Relaxed structures: amorphous SiO2/HfO2 with an oxide layer of 75% Ag and 25% Sc

Each slab has the added oxide between SiO2 below and HfO2 above. Learned potentials melted, quenched and relaxed it. DFT then relaxed only its middle, for up to 12 steps.

A slab (Ag6Hf24O102Sc2Si24), relaxed in r2SCAN:
158
Lattice="10.5 0 0 0 10.5 0 0 0 29" pbc="T T F"
O 6.726 3.791 5.412
O 4.233 2.712 5.482
O 1.91 1.123 5.872
O 9.252 4.657 5.908
Si 5.255 3.833 6.097
O 4.84 5.424 6.076
O 0.233 6.815 6.225
O 0.331 9.541 6.247
Si 3.357 1.663 6.398
Si 7.985 3.82 6.44
O 4.16 0.255 6.626
O 8.543 8.26 6.701
O 8.288 2.269 6.759
Si 10.364 5.351 6.864
Si 10.164 8.204 6.86
Si 1.011 0.326 6.973
O 1.026 4.237 7.007
O 6.202 9.382 7.1
O 4.175 7.852 7.232
Si 4.406 6.244 7.442
Si 4.647 9.438 7.479
O 10.489 1.35 7.679
O 2.946 2.609 7.679
O 5.408 3.419 7.694
O 7.623 4.59 7.83
O 3.037 5.492 7.832
Si 7.622 9.087 7.754
Si 8.918 1.454 7.997
Si 2.288 4.052 8.008
O 8.337 10.475 8.091
O 1.908 10.267 8.197
O 9.9 5.67 8.396
O 10.433 8.205 8.475
Si 6.268 4.406 8.683
O 5.475 5.844 8.65
O 4.267 9.809 9.02
O 7.386 8.302 9.139
O 8.599 2.178 9.394
Si 10.288 6.881 9.402
O 1.842 3.783 9.528
Si 2.795 10.247 9.562
O 6.633 3.774 10.125
O 1.184 6.691 10.155
O 2.737 1.225 10.306
O 9.169 7.131 10.546
O 2.389 9.019 10.559
Si 7.79 2.728 10.66
Si 2.284 2.769 10.704
Si 7.811 8.018 10.67
Si 2.154 7.509 11.135
O 8.033 9.472 11.314
O 7.01 1.482 11.352
O 3.368 6.455 11.352
O 3.484 3.611 11.462
O 0.939 2.6 11.597
O 6.734 7.204 11.553
O 8.855 3.406 11.653
Si 3.709 5.096 12.24
Si 7.494 0.164 12.276
Si 10.296 3.503 12.422
O 5.313 5.201 12.457
O 0.219 5.024 12.582
O 1.477 7.743 12.63
Ag 0.703 0.573 12.822
Ag 5.275 2.488 12.78
Si 6.238 6.491 12.927
O 8.804 0.622 13.08
O 6.223 10.27 13.156
O 2.908 9.898 13.431
O 2.902 5.04 13.604
O 10.273 2.744 13.853
O 7.386 5.914 13.901
Si 1.888 8.773 13.919
Sc 1.21 6.009 13.96
O 5.475 7.432 14.041
Sc 4.654 10.204 14.364
O 7.068 2.402 14.492
O 0.512 9.398 14.49
O 4.454 1.623 14.829
Hf 8.825 1.678 14.83
O 2.532 7.661 14.918
Ag 9.083 4.952 15.036
O 10.4 6.787 15.207
Hf 6.488 6.596 15.689
Hf 5.718 2.803 15.929
O 8.808 10.44 15.916
Ag 2.363 2.104 16.035
Hf 9.961 8.502 16.069
O 9.073 3.076 16.277
O 6.467 4.69 16.347
O 4.328 9.574 16.28
O 8.011 7.639 16.412
O 4.026 3.705 16.622
Hf 3.215 7.929 16.855
O 4.891 6.717 16.975
O 1.238 8.642 17.076
O 6.244 1.501 17.369
O 0.511 2.451 17.697
Si 9.757 3.514 17.704
O 10.389 5.051 17.669
Hf 7.929 10.177 17.767
O 2.67 6.3 17.999
Hf 4.308 4.904 18.077
Ag 8.099 5.843 18.095
O 3.115 1.296 18.235
O 9.548 9.049 18.166
O 6.298 9.22 18.241
Hf 4.603 10.437 18.237
O 8.42 3.571 18.673
O 3.18 9.022 18.681
O 2.768 4.095 19.143
Hf 1.09 9.181 19.065
O 8.264 0.913 19.165
Hf 1.213 5.536 19.178
Hf 1.727 2.27 19.281
Hf 6.893 2.334 19.308
O 5.585 4.005 19.43
O 0.68 0.499 19.73
O 0.476 7.397 19.744
O 5.473 0.808 19.803
O 0.349 3.85 19.849
Ag 7.946 8.065 19.754
O 1.611 2.263 21.39
O 6.861 2.266 21.39
O 1.608 5.753 21.392
O 6.86 5.756 21.392
O 1.607 9.254 21.388
O 6.856 9.259 21.386
O 4.333 2.256 21.59
O 9.582 2.257 21.584
O 4.331 5.754 21.591
O 9.581 5.756 21.587
O 4.328 9.252 21.584
O 9.58 9.257 21.578
Hf 0.194 0.507 21.87
Hf 5.442 0.504 21.872
Hf 0.197 4.007 21.874
Hf 5.447 4.006 21.878
Hf 0.194 7.506 21.871
Hf 5.442 7.504 21.874
Hf 2.858 2.253 22.977
Hf 8.109 2.255 22.974
Hf 2.857 5.751 22.979
Hf 8.109 5.756 22.977
Hf 2.856 9.25 22.975
Hf 8.108 9.256 22.97
O 1.56 0.507 23.344
O 6.811 0.509 23.343
O 1.56 7.503 23.347
O 6.812 7.51 23.345
O 4.001 0.498 23.397
O 9.253 0.504 23.395
O 1.564 4.006 23.352
O 4.006 4.002 23.404
O 6.815 4.009 23.353
O 9.256 4.004 23.397
O 4.002 7.503 23.402
O 9.253 7.509 23.396

A slab (Ag6Hf24O102Sc2Si24), relaxed in r2SCAN:
158
Lattice="10.5 0 0 0 10.5 0 0 0 29" pbc="T T F"
O 2.177 1.953 5.205
O 4.917 3.121 5.467
O 10.025 1.533 5.623
O 7.594 2.522 5.719
O 1.139 9.95 5.725
O 7.888 10.375 5.852
Si 1.027 1.058 5.983
Si 3.613 2.255 5.978
O 4.228 0.771 6.152
O 7.317 7.693 6.249
Si 8.544 1.323 6.267
Si 6.32 3.353 6.304
O 6.665 4.953 6.311
O 0.892 7.412 6.463
O 9.104 5.886 6.584
O 3.289 8.769 6.602
O 0.946 4.78 6.805
Si 1.653 8.799 6.772
Si 7.544 6.204 6.891
Si 7.343 9.203 6.852
Si 0.102 6.146 7.113
Si 4.272 9.977 7.121
O 5.803 9.532 7.243
O 3.107 3.1 7.278
O 1.308 1.248 7.588
O 6.145 2.661 7.782
Si 2.081 4.221 7.813
O 8.712 1.345 7.912
O 8.376 9.32 8.132
O 3.034 5.487 8.168
O 1.35 9.315 8.313
O 3.615 0.023 8.506
O 7.179 6.339 8.47
Si 2.012 0.276 8.7
O 10.498 6.438 8.693
Si 8.544 0.18 9.036
O 5.181 4.405 9.152
Si 5.912 3.002 9.347
O 1.51 3.792 9.329
Si 4.068 5.494 9.42
O 4.821 6.913 9.562
Si 6.435 6.906 9.822
O 9.89 10.484 9.834
O 7.385 0.362 10.101
O 1.736 0.929 10.129
O 7.307 3.321 10.092
O 5.076 1.954 10.269
Si 10.17 6.263 10.277
O 6.765 8.369 10.408
O 9.234 4.95 10.526
Si 1.844 4.477 10.786
O 3.384 4.964 10.802
Si 0.363 0.586 10.913
Si 7.77 4.542 11.045
O 6.801 5.843 10.978
O 1.064 5.861 10.997
O 9.642 7.521 11.081
Si 7.089 9.718 11.235
O 10.237 1.847 11.702
Si 5.013 1.331 11.79
O 0.749 9.922 11.949
O 5.839 10.422 11.969
O 3.55 0.838 12.211
O 1.566 3.602 12.159
O 8.275 9.531 12.334
O 7.688 4.066 12.58
O 5.591 2.472 12.803
Sc 9.972 8.426 12.776
Si 0.483 2.592 12.952
Hf 2.242 10.381 13.327
Si 6.549 3.533 13.608
Ag 7.844 0.603 13.834
O 1.351 1.523 13.802
O 10.014 3.304 13.964
O 1.143 8.71 14.016
Ag 2.316 4.536 14.053
O 5.702 4.741 14.251
O 9.256 7.349 14.463
Ag 7.16 7.521 14.484
O 7.334 2.713 14.8
O 5.17 7.563 15.038
O 3.199 9.812 14.971
O 6.041 0.322 15.14
Hf 9.314 3.162 15.905
O 3.002 5.125 15.913
Hf 4.884 5.63 15.883
Si 9.718 6.694 15.919
Hf 4.963 9.403 15.877
Ag 8.872 9.541 15.888
O 9.504 5.107 15.994
Hf 1.71 8.751 15.989
O 0.778 7.002 16.17
Ag 2.709 2.775 16.475
O 0.563 10.24 16.488
Hf 6.184 1.918 16.592
O 4.286 0.962 16.832
O 0.378 2.442 16.844
O 7.96 0.829 16.852
O 5.415 3.857 16.893
O 8.926 7.421 17.148
O 3.257 7.983 17.117
O 7.869 3.364 17.259
O 5.974 6.398 17.447
Ag 1.463 5.122 17.66
O 5.697 9.413 17.741
Hf 0.647 0.854 18.242
Sc 6.875 4.684 18.187
O 2.131 9.805 18.606
Hf 4.016 0.318 18.723
O 6.043 1.576 18.707
Hf 7.921 0.329 18.784
O 2.46 1.858 18.77
O 9.784 9.727 18.784
O 9.399 1.77 18.924
Hf 5.851 7.747 19.046
Hf 2.652 7.844 19.133
Hf 9.276 7.806 19.12
O 0.702 6.794 19.274
O 7.682 6.281 19.387
O 4.13 6.388 19.405
O 7.531 8.893 19.47
O 4.263 8.966 19.702
O 7.584 3.759 20.125
O 0.672 3.815 20.189
O 4.202 3.706 20.276
O 4.207 1.212 20.555
O 7.655 1.248 20.619
O 0.695 1.265 20.574
Hf 2.401 2.72 20.701
Hf 9.463 2.694 20.725
Hf 5.896 2.678 20.756
O 2.406 7.16 21.147
O 5.908 7.159 21.141
O 9.42 7.156 21.146
Hf 0.678 5.622 21.345
Hf 4.178 5.625 21.344
Hf 7.682 5.623 21.343
O 2.427 4.637 21.842
O 5.928 4.639 21.841
O 2.411 9.73 21.823
O 5.916 9.732 21.812
O 9.411 9.726 21.826
O 9.426 4.633 21.851
Hf 0.656 0.329 22.371
Hf 4.158 0.331 22.36
Hf 7.659 0.331 22.372
O 2.416 1.667 22.526
O 5.915 1.667 22.528
O 9.418 1.663 22.544
Hf 5.914 8.067 22.947
Hf 2.413 8.062 22.952
Hf 9.417 8.059 22.954
O 0.668 6.808 23.09
O 4.167 6.812 23.084
O 7.668 6.814 23.081
O 0.663 9.249 23.672
O 4.169 9.253 23.664
O 7.657 9.252 23.672

A slab (Ag6Hf24O102Sc2Si24), relaxed in r2SCAN:
158
Lattice="10.5 0 0 0 10.5 0 0 0 28" pbc="T T F"
O 7.251 0.693 5.004
O 0.292 7.362 5.035
O 4.544 0.043 5.088
O 9.718 9.804 5.12
O 3.735 7.748 5.229
O 1.915 9.595 5.159
O 5.562 2.706 5.478
O 0.119 4.393 5.452
Si 5.759 1.071 5.641
Si 0.486 8.895 5.604
Si 3.477 9.357 5.61
Si 8.717 0.44 5.736
O 9.642 1.796 5.734
O 4.323 5.068 5.734
Si 0.344 5.976 5.931
Si 3.5 6.407 6.191
Si 5.507 4.121 6.349
Si 10.071 3.192 6.447
O 1.92 6.02 6.409
O 6.832 5.11 6.481
O 9.479 6.137 6.861
O 5.866 0.78 7.237
O 8.721 3.647 7.211
O 0.529 8.757 7.238
O 3.595 9.379 7.238
O 8.28 10.356 7.207
Si 8.234 5.179 7.348
O 4.152 6.838 7.618
O 6.113 8.684 7.624
O 0.654 3.058 7.663
O 5.189 3.599 7.857
Si 6.819 10.139 7.89
Si 4.563 8.34 8.042
O 0.574 0.648 8.234
Si 0.458 9.596 8.61
Ag 3.294 4.324 8.763
Si 0.667 2.099 8.934
O 7.924 5.48 8.892
Ag 6.415 2.471 9.267
O 9.556 9.517 9.442
O 7.024 10.201 9.493
O 4.348 8.321 9.621
O 1.675 9.254 9.61
O 9.85 2.427 9.733
O 1.931 2.484 9.885
O 5.879 4.948 10.414
Si 7.499 5.097 10.408
Si 8.379 10.072 10.432
O 7.904 3.574 10.89
O 8.333 1.04 11.112
Si 9.081 2.481 11.138
Si 4.226 7.751 11.143
O 3.947 3.294 11.191
Ag 1.736 5.607 11.164
O 3.822 6.086 11.247
Si 2.018 9.678 11.156
O 2.884 0.581 11.254
Si 2.689 2.212 11.335
O 10.318 4.983 11.348
O 8.042 6.208 11.404
Si 4.759 4.711 11.556
O 8.483 9.112 11.725
O 2.888 8.458 11.751
O 5.539 8.112 11.9
O 0.607 9.805 11.925
Si 9.419 5.927 12.291
O 10.013 2.492 12.4
O 10.242 7.339 12.466
Si 9.889 8.9 12.595
O 2.009 2.539 12.747
O 5.359 4.631 13.008
Si 0.584 2.585 13.628
O 8.892 5.383 13.694
Sc 6.028 8.546 13.768
O 9.662 9.413 14.063
O 0.544 3.975 14.444
O 5.927 6.746 14.449
O 8.328 2.348 14.479
O 0.387 1.353 14.648
Si 5.44 5.217 14.588
O 4.562 9.256 14.813
O 7.094 9.955 14.905
Hf 8.835 0.526 14.965
Ag 2.586 10.218 15.029
O 3.924 4.87 15.101
Hf 8.57 4.161 15.245
O 6.599 4.417 15.386
Sc 2 4.922 15.549
O 1.856 7.057 15.801
Ag 3.798 2.339 15.852
Hf 5.64 9.867 16.481
Ag 7.435 7.248 16.581
O 9.284 5.731 16.735
O 5.544 1.291 16.781
O 1.947 3.195 16.827
O 1.789 0.505 16.934
O 9.236 0.631 16.878
O 9.303 3.262 16.958
O 5.226 6.454 17.071
Hf 3.375 7.217 17.333
Hf 0.357 1.946 17.375
Hf 0.314 7.053 17.386
O 1.983 5.561 17.505
O 4.017 9.149 17.549
O 9.648 8.53 17.745
O 7.086 9.268 17.67
O 1.811 8.175 18.32
O 6.926 3.619 18.387
O 4.27 3.592 18.517
Hf 5.655 2.021 18.625
Hf 9.046 4.595 18.576
Hf 5.657 5.235 18.594
Hf 2.355 10.104 18.568
Hf 8.753 10.062 18.55
Hf 2.306 4.138 18.767
O 0.412 3.333 18.914
O 0.314 0.597 19.024
O 3.838 0.951 19.126
O 0.017 6.007 19.082
O 7.463 6.001 19.092
O 3.775 6.097 19.13
O 7.319 0.986 19.15
O 2.07 4.805 20.749
O 5.57 4.803 20.747
O 2.071 10.056 20.746
O 5.568 10.052 20.748
O 9.067 10.055 20.745
O 9.067 4.805 20.75
O 2.07 2.082 20.942
O 5.569 2.079 20.942
O 9.069 2.081 20.941
O 2.068 7.33 20.94
O 5.569 7.327 20.942
O 9.068 7.33 20.941
Hf 0.319 0.967 21.229
Hf 3.818 0.965 21.233
Hf 7.318 0.964 21.232
Hf 0.318 6.215 21.233
Hf 3.818 6.214 21.23
Hf 7.318 6.214 21.233
Hf 5.57 3.549 22.331
Hf 9.069 3.55 22.333
Hf 2.07 3.55 22.333
Hf 2.07 8.8 22.329
Hf 5.569 8.798 22.331
Hf 9.069 8.8 22.329
O 0.319 4.843 22.706
O 3.82 4.841 22.704
O 7.316 4.841 22.705
O 0.318 10.093 22.699
O 3.818 10.091 22.705
O 7.319 10.091 22.704
O 0.319 2.402 22.757
O 3.819 2.4 22.76
O 7.32 2.4 22.758
O 3.818 7.65 22.755
O 0.319 7.653 22.757
O 7.319 7.65 22.758

A slab (Ag6Hf24O102Sc2Si24), relaxed in r2SCAN:
158
Lattice="10.5 0 0 0 10.5 0 0 0 28" pbc="T T F"
O 6.674 5.241 5.18
O 9.338 4.465 5.32
O 5.724 2.921 5.424
O 8.583 6.984 5.409
O 5.652 0.36 5.553
O 3.814 4.537 5.635
O 7.84 9.416 5.648
O 0.932 2.723 5.696
O 0.122 8.522 5.651
Si 8.158 5.497 5.809
O 5.369 8.294 5.8
O 1.144 0.239 5.894
Si 5.435 4.437 5.878
O 3.397 1.702 5.987
O 3.029 6.829 6.016
Si 9.041 8.372 6.065
Si 5.002 1.686 6.17
Si 6.322 9.556 6.214
Si 0.051 3.935 6.274
Si 1.845 1.586 6.397
O 1.177 5.092 6.496
O 2.973 9.179 6.541
Si 1.333 9.261 6.498
Si 2.759 5.348 6.598
Si 4.019 7.942 6.632
O 5.596 4.886 7.441
O 8.157 5.403 7.437
O 5.412 1.902 7.715
O 9.838 3.473 7.669
O 8.956 8.503 7.687
O 6.14 9.698 7.832
O 1.737 1.59 8.016
O 4.577 7.365 8.068
O 0.969 8.95 8.055
O 3.217 5.222 8.18
Si 8.679 4.283 8.487
Si 4.744 5.787 8.494
O 9.903 0.354 8.749
Si 9.995 9.21 8.7
O 7.448 3.324 8.945
Si 6.14 2.335 9.109
Si 0.708 1.238 9.219
Si 5.737 9.958 9.38
O 4.094 9.96 9.518
O 6.426 0.888 9.786
O 9.489 4.784 9.82
O 5.172 5.689 10.033
O 1.593 0.272 10.146
O 0.25 2.501 10.078
O 5.124 3.116 10.123
O 9.927 8.604 10.177
O 6.31 8.823 10.377
Si 0.245 4.025 10.645
O 1.694 4.666 10.635
Si 2.86 9.882 10.568
O 2.147 8.339 10.76
Si 5.316 4.426 11.112
Si 0.529 8.217 11.297
Sc 2.574 6.193 11.64
O 0.389 6.705 11.739
O 6.705 4.393 11.894
Ag 8.563 5.91 11.883
Si 5.889 8.588 11.95
O 3.262 10.45 12.013
Ag 3.228 2.25 12.115
O 4.021 4.592 12.103
O 4.442 7.908 12.125
O 10.194 3.877 12.189
O 0.568 9.287 12.503
O 7.123 7.699 12.622
O 5.961 10.01 12.741
O 9.81 1.452 13.308
Sc 2.937 8.909 13.323
Ag 7.075 2.881 13.359
Si 10.374 2.98 13.522
O 2.42 6.959 13.457
O 1.414 2.791 14.026
Hf 10.341 10.248 14.093
Si 7.673 7.831 14.167
O 9.129 8.597 14.235
Ag 4.599 4.21 14.292
O 1.783 10.387 14.525
Hf 5.783 0.045 14.611
O 4.363 1.606 14.594
O 9.334 3.621 14.632
O 7.91 6.299 14.663
O 7.48 1.157 14.841
Ag 0.877 6.733 14.765
O 4.097 9.195 14.939
O 6.72 8.7 15.139
Hf 2.55 1.654 15.325
Hf 8.732 2.027 16.129
Hf 8.655 5.141 16.097
O 10.207 0.453 16.225
O 7.252 3.57 16.265
O 10.178 6.552 16.49
O 4.652 4.301 16.595
Ag 8.954 8.77 16.572
O 5.398 0.025 16.679
O 2.148 3.007 16.732
O 4.576 7.038 16.942
Hf 3.835 9.16 16.885
O 9.783 3.604 17.041
O 2.642 0.403 17.077
Si 4.002 5.559 17.394
O 1.988 8.567 17.446
O 7.484 5.733 17.658
O 7.746 1.653 17.84
O 2.43 5.596 17.789
Hf 6.152 3.558 17.934
Hf 0.869 10.439 17.944
Hf 0.921 3.608 18.124
Hf 0.813 7.036 18.125
Hf 6.344 7.271 18.224
O 7.465 8.867 18.172
Hf 6.495 0.179 18.273
O 5.248 1.925 18.641
O 0.261 1.74 18.653
O 5.035 5.335 18.706
O 10.31 8.814 18.673
O 4.96 8.909 18.678
O 10.461 5.35 18.794
O 1.069 0.099 20.314
O 6.318 0.091 20.309
O 1.063 3.608 20.311
O 6.312 3.594 20.304
O 1.071 7.113 20.321
O 6.319 7.089 20.312
O 3.788 0.097 20.506
O 9.039 0.098 20.51
O 3.783 3.597 20.497
O 9.035 3.603 20.504
O 3.789 7.1 20.509
O 9.041 7.102 20.516
Hf 4.899 1.848 20.786
Hf 10.148 1.852 20.791
Hf 4.903 5.346 20.787
Hf 10.153 5.352 20.8
Hf 4.904 8.848 20.793
Hf 10.157 8.852 20.805
Hf 2.315 0.101 21.899
Hf 7.565 0.095 21.897
Hf 2.315 3.601 21.894
Hf 7.561 3.596 21.892
Hf 2.321 7.102 21.904
Hf 7.566 7.095 21.901
O 6.264 1.847 22.263
O 8.706 1.849 22.316
O 1.015 1.86 22.265
O 3.459 1.851 22.316
O 3.465 5.347 22.315
O 6.268 5.34 22.266
O 8.711 5.345 22.325
O 1.022 5.356 22.274
O 6.269 8.844 22.27
O 8.711 8.849 22.327
O 1.021 8.86 22.285
O 3.464 8.852 22.321

A slab (Ag6Hf24O102Sc2Si24), relaxed in r2SCAN:
158
Lattice="10.5 0 0 0 10.5 0 0 0 29" pbc="T T F"
O 9.456 5.36 5.44
O 4.896 7.964 5.436
O 6.75 5.894 5.462
O 4.37 0.25 5.737
O 0.571 7.324 5.737
O 1.628 4.806 5.823
O 2.514 9.02 5.838
O 4.18 5.397 5.894
Si 5.356 6.507 6.055
O 6.089 2.103 6.203
O 3.513 2.834 6.181
Si 0.357 5.767 6.175
Si 4.083 9.208 6.16
O 0.042 10.028 6.19
Si 8.049 5.33 6.267
Si 1.043 8.726 6.397
Si 3.06 4.377 6.495
Si 4.574 1.642 6.554
O 7.927 3.803 6.775
O 8.487 1.21 6.972
Si 7.349 2.369 7.184
Si 9.803 0.37 7.394
O 8.207 6.273 7.587
O 5.62 6.753 7.638
O 4.476 9.098 7.741
O 0.142 5.611 7.796
O 1.114 8.47 7.989
O 0.369 1.413 8.099
O 2.906 4.525 8.118
O 4.504 1.344 8.159
O 9.441 9.755 8.523
Si 4.758 7.742 8.575
O 6.78 2.412 8.72
Si 9.351 6.058 8.701
O 3.315 7.041 8.742
Si 0.017 8.71 9.147
Si 5.497 1.641 9.402
Si 3.217 5.531 9.361
O 9.667 7.388 9.526
Si 0.414 1.814 9.654
O 8.881 4.995 9.853
O 0.334 3.392 10.01
Ag 6.559 4.9 9.963
O 5.413 8.057 10.007
O 4.489 5.167 10.199
O 6.159 0.428 10.264
O 9.56 1.181 10.315
O 1.895 5.637 10.309
O 1.722 1.262 10.417
O 4.659 2.494 10.485
O 0.676 9.178 10.522
Si 9.808 4.205 10.967
O 7.082 6.757 11.589
Si 5.767 7.695 11.55
O 8.86 3.181 11.819
Si 6.422 0.247 11.87
Si 9.244 1.571 11.855
Si 1.568 5.883 11.854
Si 1.748 1.14 12.049
O 0.067 5.215 11.983
Ag 8.739 8.042 11.975
Si 4.455 2.497 12.092
Si 1.012 8.938 12.11
O 6.09 9.193 12.228
O 7.961 0.676 12.301
O 1.578 7.439 12.266
O 4.636 6.86 12.379
O 2.933 2.136 12.535
O 2.102 10.109 12.453
O 0.221 1.498 12.591
O 5.465 1.328 12.652
O 4.911 3.948 12.71
O 2.626 5.195 12.862
O 10.226 9.152 13.034
Si 4.216 5.452 13.126
Ag 7.487 6.167 13.664
Ag 6.33 3.612 14.554
Ag 9.48 7.944 14.646
O 4.64 5.585 14.658
O 8.287 6.514 15.569
O 9.968 4.051 15.937
O 2.799 3.692 16.53
O 6.811 3.838 16.613
Sc 4.157 5.2 16.592
Sc 1.138 4.797 16.668
Hf 8.476 4.943 16.794
O 2.575 6.4 16.931
Ag 9.934 1.949 17.494
O 0.105 6.104 17.915
O 1.516 1.182 18.083
O 7.817 1.337 18.084
O 4.842 6.597 18.145
O 1.08 8.739 18.089
O 4.674 9.134 18.057
O 8.126 9.074 18.135
O 4.644 4 18.203
O 7.92 6.563 18.216
O 4.683 1.516 18.256
Hf 2.978 7.981 18.286
Hf 2.851 2.715 18.467
Hf 6.417 2.723 18.5
O 1.039 3.83 18.484
Hf 9.774 7.918 18.549
Hf 6.372 8.079 18.592
O 8.489 3.973 18.661
Hf 1.113 0.075 19.685
Hf 4.598 0.115 19.703
Hf 8.19 0.188 19.685
Hf 1.158 5.36 19.728
Hf 4.616 5.299 19.764
O 2.882 9.443 19.816
Hf 7.941 5.391 19.868
O 2.72 6.736 19.927
O 2.899 4.22 20.012
O 6.312 4.193 20.016
O 9.892 9.342 19.951
O 6.362 9.484 19.979
O 9.872 1.351 20.227
O 2.883 1.467 20.23
O 6.407 1.501 20.228
O 9.831 6.525 20.226
O 6.322 6.773 20.237
O 1.1 0.298 21.874
O 4.61 0.299 21.875
O 8.101 0.297 21.878
O 1.1 5.549 21.874
O 4.607 5.55 21.876
O 8.101 5.546 21.878
O 1.099 2.822 22.067
O 4.602 2.824 22.069
O 8.099 2.822 22.075
O 1.102 8.073 22.066
O 4.604 8.073 22.07
O 8.102 8.072 22.072
Hf 2.852 1.709 22.358
Hf 6.351 1.706 22.363
Hf 9.849 1.707 22.361
Hf 2.852 6.959 22.358
Hf 6.353 6.957 22.362
Hf 9.851 6.958 22.36
Hf 1.101 4.293 23.456
Hf 4.602 4.293 23.458
Hf 8.101 4.293 23.461
Hf 1.103 9.543 23.456
Hf 4.605 9.543 23.459
Hf 8.104 9.542 23.461
O 2.853 0.336 23.827
O 6.352 0.333 23.837
O 9.852 0.335 23.833
O 2.85 5.585 23.828
O 6.351 5.583 23.835
O 9.85 5.585 23.832
O 2.85 3.145 23.882
O 6.348 3.142 23.888
O 9.852 3.145 23.885
O 2.853 8.395 23.883
O 6.353 8.392 23.887
O 9.855 8.395 23.884

A slab (Ag6Hf24O102Sc2Si24), relaxed in r2SCAN:
158
Lattice="10.5 0 0 0 10.5 0 0 0 29" pbc="T T F"
O 3.771 7.743 5.418
O 9.585 5.311 5.521
O 9.465 2.635 5.644
O 9.933 0.17 5.696
O 1.26 6.575 5.695
O 5.697 9.625 5.698
O 1.648 9.165 5.796
O 7.476 1.032 6.059
Si 2.315 7.725 6.114
O 9.752 8.157 6.074
O 6.062 6.858 6.189
Si 5.131 8.196 6.205
Si 10.224 6.617 6.259
Si 9.016 1.282 6.412
O 4.958 1.707 6.395
Si 9.757 3.975 6.449
Si 0.182 9.459 6.412
Si 6.038 0.501 6.521
O 5.662 4.224 6.763
O 0.708 3.971 7.167
Si 4.71 3.021 7.333
O 3.136 3.356 7.361
Si 5.891 5.716 7.363
O 8.655 4.036 7.638
O 2.402 7.455 7.724
O 9.818 6.382 7.831
O 4.741 8.423 7.776
O 9.345 1.273 8.033
O 0.458 9.829 7.988
O 6.136 0.165 8.081
Si 1.774 3.389 8.232
O 4.539 5.926 8.255
O 7.151 5.95 8.352
Si 8.667 5.42 8.472
Si 3.788 7.325 8.531
O 1.317 1.88 8.662
Si 0.189 0.711 8.821
O 5.104 2.772 8.877
O 2.054 4.213 9.613
Si 5.587 10.462 9.608
O 3.936 10.441 9.797
O 8.959 5.244 10.055
O 3.737 7.597 10.083
O 6.055 9.016 10.246
O 10.4 0.501 10.374
Ag 1.118 6.886 10.394
Si 5.263 2.631 10.45
O 6.048 1.204 10.588
O 1.705 9.103 10.658
O 3.743 2.562 11.012
O 5.922 3.995 11.031
Si 2.68 3.791 11.096
Si 4.996 8.065 11.051
Si 3.092 9.928 11.104
Si 0.752 10.207 11.507
O 3.563 5.05 11.645
O 5.604 6.697 11.57
Si 9.183 5.226 11.694
Si 5.17 5.154 11.929
O 2.169 0.471 11.962
O 1.501 3.366 12.041
O 4.142 9.065 12.033
O 10.452 6.131 12.064
O 9.448 3.683 12.175
O 7.898 5.764 12.545
O 10.267 9.592 12.56
Si 0.237 3.226 13.049
O 5.598 4.915 13.45
O 0.145 1.657 13.542
Ag 9.999 7.244 13.909
Si 7.067 5.491 13.95
Hf 9.301 0.052 14.117
O 7.795 1.224 14.376
O 0.569 3.907 14.466
O 7.881 4.366 14.77
O 6.769 6.767 14.848
O 8.694 8.784 14.756
Ag 4.229 10.324 15.33
Hf 1.022 2.088 15.556
O 5.551 2.58 15.557
O 2.859 3.202 15.666
O 10.346 0.146 15.794
Hf 7.589 2.646 15.76
O 2.327 0.553 15.873
Sc 7.3 8.255 16.03
Ag 2.022 5.232 16.063
O 9.526 2.377 16.322
Ag 0.596 8.595 16.289
O 6.057 9.782 16.322
Si 4.276 2.987 16.408
Ag 9.53 5.246 16.358
O 0.9 6.688 17.183
O 4.539 4.272 17.399
O 7.474 4.07 17.528
O 7.455 1.468 17.642
O 1.069 2.09 17.603
O 7.618 6.916 17.59
O 4.721 6.988 17.614
Hf 9.617 0.625 17.709
O 4.197 1.857 17.666
Sc 2.353 0.46 17.942
O 8.493 9.435 17.864
Hf 5.745 0.235 18.04
Hf 6.086 5.594 18.043
O 3.897 9.767 18.387
O 0.648 10.121 18.402
O 10.252 4.579 18.894
Hf 0.877 6.247 19.064
Hf 7.535 2.893 19.183
Hf 4.384 8.033 19.225
Hf 7.918 8.082 19.219
Hf 0.843 3.034 19.326
Hf 4.103 3.241 19.325
O 2.402 4.371 19.277
O 6.208 9.3 19.295
O 9.458 1.879 19.522
O 5.935 4.223 19.577
O 5.968 1.672 19.705
O 2.638 7.063 19.74
O 9.632 7.082 19.741
O 2.61 1.766 19.757
O 6.159 6.84 19.757
O 0.82 2.933 21.396
O 4.325 2.932 21.39
O 7.824 2.933 21.393
O 0.825 8.184 21.406
O 4.327 8.184 21.406
O 7.828 8.187 21.407
O 0.824 0.406 21.593
O 4.324 0.405 21.592
O 7.824 0.406 21.6
O 0.826 5.658 21.594
O 4.326 5.658 21.589
O 7.825 5.66 21.594
Hf 2.574 1.522 21.876
Hf 6.074 1.521 21.878
Hf 9.573 1.523 21.882
Hf 2.576 6.775 21.887
Hf 6.075 6.776 21.886
Hf 9.576 6.776 21.888
Hf 0.824 4.186 22.98
Hf 4.324 4.185 22.974
Hf 7.823 4.185 22.978
Hf 0.824 9.44 22.989
Hf 4.324 9.439 22.989
Hf 7.824 9.438 22.993
O 2.575 2.893 23.345
O 6.073 2.891 23.347
O 2.574 0.089 23.41
O 6.071 0.086 23.414
O 9.575 0.088 23.414
O 9.571 2.893 23.353
O 2.576 5.334 23.407
O 6.072 5.332 23.407
O 9.574 5.333 23.408
O 2.574 8.146 23.36
O 6.076 8.143 23.362
O 9.577 8.145 23.363
